Relaxed surfaces of Tl2Te14Ga3In3 (I-4)

Miller indices refer to the conventional cell with roughly a = 8.4 Å, c = 21.3 Å. A slab's termination, or an adsorbate's site, needn't be the most stable one. Unless it was free, the lattice is the bulk crystal's, which may come from another functional.

A (100) slab (9 Ga, 9 In, 42 Te and 6 Tl atoms), relaxed in r2SCAN:
66
Lattice="8.4091 0 0 0 21.3934 0 0 0 25.8441" pbc="T T F"
Te 7.051 14.129 7.105
Te 6.969 6.933 7.217
Te 1.545 10.823 7.165
Te 6.89 21.214 7.248
Te 1.449 3.706 7.503
Te 1.445 17.94 7.48
In 8.395 8.941 8.523
Ga 8.406 12.417 8.576
Tl 4.35 12.669 8.719
In 8.249 1.68 8.758
Tl 4.243 8.878 8.755
In 8.242 15.971 8.78
Ga 8.293 19.705 8.806
Ga 8.275 5.413 8.861
Te 3.927 3.628 9.013
Te 3.904 17.87 9.015
Te 6.893 10.802 10.029
Te 1.407 7.092 10.242
Te 1.394 14.109 10.224
Te 1.47 21.283 10.196
Te 6.893 3.661 10.328
Te 6.877 17.925 10.295
Te 5.592 0.133 11.337
Te 2.718 10.545 11.397
Te 2.73 3.491 11.497
Te 5.739 7.309 11.491
Te 5.73 14.292 11.501
Te 2.72 17.65 11.504
Tl 0 1.667 12.922
Ga 4.205 1.659 12.922
In 4.205 5.479 12.922
Te 0 7.24 12.922
Ga 4.205 9.021 12.922
In 4.205 12.325 12.922
Te 0 14.181 12.922
Ga 4.205 15.892 12.922
Tl 0 19.682 12.922
In 4.205 19.716 12.922
Te 5.679 3.491 14.347
Te 2.679 14.292 14.343
Te 5.689 17.65 14.34
Te 2.67 7.309 14.353
Te 5.691 10.545 14.447
Te 2.817 0.133 14.507
Te 1.516 3.661 15.516
Te 1.532 17.925 15.549
Te 7.002 7.092 15.602
Te 7.015 14.109 15.62
Te 6.939 21.283 15.648
Te 1.516 10.802 15.816
Te 4.482 3.628 16.831
Te 4.505 17.87 16.829
Ga 0.134 5.413 16.983
Ga 0.117 19.705 17.038
In 0.16 1.68 17.086
Tl 4.166 8.878 17.089
Tl 4.059 12.669 17.125
In 0.167 15.971 17.064
In 0.014 8.941 17.321
Ga 0.003 12.417 17.268
Te 6.96 3.706 18.341
Te 6.964 17.94 18.364
Te 1.44 6.933 18.627
Te 1.519 21.214 18.596
Te 6.864 10.823 18.679
Te 1.358 14.129 18.739

A (110) slab (6 Ga, 6 In, 28 Te and 4 Tl atoms), relaxed in r2SCAN with the first 10 atoms held:
44
Lattice="11.8922 0 0 -5.9461 10.6967 0 0 0 26.2922" pbc="T T F"
Te 2.9 3.451 12.246
Te -3.042 7.028 12.238
Te 2.995 10.555 12.275
Tl 5.946 1.779 13.146
Te 0 3.557 13.146
Te 5.946 7.14 13.146
Tl 0 8.918 13.146
Te 8.992 3.451 14.046
Te -2.995 10.555 14.017
Te 3.042 7.028 14.054
Tl 5.953 9.219 7.531
Te 5.861 3.596 7.747
Te -3.024 7.011 8.054
Te 2.931 10.551 8.054
Te 3.153 3.483 8.173
Te 0.831 7.301 10.025
Te 5.057 0.107 10.11
Ga -2.937 5.465 10.102
In -2.981 8.933 10.097
Te 0.879 0.128 10.218
In 9.091 1.642 10.151
Ga 2.98 1.666 10.229
Te -0.902 3.735 10.235
Te 5.003 7.284 10.235
Ga 2.852 8.97 10.178
Te 6.913 3.666 10.291
In 2.85 5.471 10.295
Te 11.046 0.13 16.014
Te 0.94 3.574 16.035
Ga 3.029 5.199 15.974
Te -0.987 7.186 16.041
Te 6.818 7.209 16.054
Ga -3.107 9.023 16.126
In 3.001 9.019 16.082
Te 6.858 0.135 16.19
In 3.141 1.671 16.153
Ga 8.959 1.739 16.161
In 8.796 5.205 16.234
Te 5.083 3.669 16.266
Te 2.786 6.938 18.112
Te 8.931 3.352 18.247
Te -2.984 10.5 18.247
Te 0.084 7.103 18.573
Tl 0.039 1.575 18.734

A (101) slab (6 Ga, 6 In, 28 Te and 4 Tl atoms), relaxed in r2SCAN with the first 19 atoms held:
44
Lattice="8.4091 0 0 -4.2045 11.4934 0 0 0 30.1679" pbc="T T F"
Ga 0 3.44 11.735
Te 1.471 9.099 12.346
Te 6.9 1.36 12.435
Tl 4.205 6.761 13.041
In 0 6.843 13.073
Te 2.79 0.691 13.542
Te 1.412 4.451 13.754
Ga 0 10.009 14.317
Tl 4.205 10.073 14.343
Te 5.722 4.184 15.026
Te -1.471 8 15.142
In 4.205 1.901 15.648
Te 2.703 7.285 16.184
Te 0 3.569 16.304
Te 1.414 11.074 16.367
Ga 4.205 5.288 16.979
Te -2.696 10.81 17.633
Te 2.687 3.149 17.659
In 4.205 8.453 18.224
Te 5.713 7.228 7.314
Te 2.798 10.418 8.177
Te 5.379 2.392 8.356
In 4.608 4.941 8.534
Te -0.198 6.682 8.685
Ga 4.143 8.47 9.182
Te 1.476 2.456 9.761
Te 2.692 6.314 9.974
In 8.334 0.106 10.294
Te 4.174 1.853 10.931
Te -1.457 5.552 10.891
Te -2.732 9.384 11.087
Te 7.029 2.46 18.791
Te 5.67 6.195 18.974
Te -0.086 10.151 19.002
Ga 0.076 0.358 19.618
Te 1.477 5.888 20.136
Te 2.698 9.786 20.26
Tl 4.128 3.348 20.705
In 0.056 3.597 21.003
Ga -0.527 6.813 21.438
Te -1.3 9.222 21.522
Te 1.403 1.273 21.674
Tl 4.236 7.17 21.888
Te -1.551 4.946 22.893

A (112) slab (6 Ga, 6 In, 28 Te and 4 Tl atoms), relaxed in r2SCAN with the first 18 atoms held:
44
Lattice="11.8922 0 0 0 12.2383 0 0 0 24.7942" pbc="T T F"
In 8.919 0.034 10.62
Ga 2.973 0.05 10.629
Te 0 6.241 10.669
Te 8.988 5.702 11.408
Te 6.854 1.795 11.521
Tl 5.946 7.794 11.533
Te 10.984 1.729 11.641
Te 8.941 9.648 11.567
In 2.973 3.23 12.397
Ga 8.919 3.23 12.397
Te 2.951 8.802 13.089
Te 2.9 0.565 13.287
Te 0.9 4.924 13.255
Tl 5.946 10.904 13.261
Te 5.046 4.853 13.383
Te 0 0.22 14.125
Ga 2.973 6.41 14.165
In 8.919 6.426 14.174
Te 8.73 3.262 7.774
Te 8.911 11.656 7.914
Te 6.745 7.857 8.145
Tl 11.754 1.174 8.178
Te 10.914 7.591 8.19
In 8.662 5.923 8.379
Ga 8.879 9.228 8.935
Te 6.243 2.881 9.024
Te 2.993 2.527 9.714
Te 2.754 6.392 9.651
Te 4.978 10.845 9.789
In 2.835 9.073 9.98
Te 0.794 10.923 10.085
Te 11.12 8.033 14.816
Ga 9.077 9.591 14.88
Te 8.868 3.73 14.962
Te 6.94 8.132 15.131
Te 9.116 12.111 15.055
Te 5.591 3.469 15.737
In 3.048 9.44 15.879
Ga 3.159 0.483 16.202
Tl 0.089 5.242 16.534
Te 5.146 11.166 16.625
Te 3.055 6.789 16.737
Te 1.003 11.285 16.65
Te 3.046 2.974 16.783
